Computed properties of Mg4As2Te (P4/mmm)

This crystal was derived from Mg4As2Se (P4/mmm; itself a randomly generated crystal) by replacing Se by Te.

Method
The geometry is from PBEsol (VASP, 370 eV cutoff) under symmetry constraints. Values from the machine-learned potential MACE-MPA-0 follow a separate relaxation.

Computing times, on virtual CPUs of a shared server
Method | k-points | One run
PBEsol (VASP) | 7×7×7 | 1.9 min on 1 CPU
SCAN (VASP) | 7×7×7 | 6.1 min on 2 CPUs
MACE-MPA-0 | n/a | under 1 s on 1 CPU
One run is the wall time to compute the 7-atom cell from scratch, at fixed geometry with those k-points, plus any analysis of its bands, orbitals and charges, which differs between methods.

A machine-learned potential finds that this structure, once disturbed, distorts and gains at least 77 meV per atom. The density of states is a broadened average over interpolated bands, and can be 20% or more from the value at the Fermi level itself.

Properties
Method | Formation energy (eV/atom) | Volume per atom (Å³) | Bulk modulus (GPa) | Density of states at E_F (states/eV per atom)
PBEsol | −0.331 | 24.65 | n/a | 0.46
MACE-MPA-0 | −0.383 | 25.34 | 46 | n/a

It has no band gap in PBEsol, and the states at the Fermi level are mainly As p.

Stability
At 0 K, MACE-MPA-0 finds it unstable, with imaginary vibration at the zone centre (down to 30i cm⁻¹).

Structure
The crystal is tetragonal (P4/mmm). Its primitive cell in extended XYZ format, in Å:
7
Lattice="5.582 0 0 0 5.582 0 0 0 5.5389" pbc="T T T"
Mg 0 2.791 0
Mg 2.791 2.791 2.769
Mg 0 0 2.769
Mg 2.791 0 0
As 0 2.791 2.769
As 2.791 0 2.769
Te 2.791 2.791 0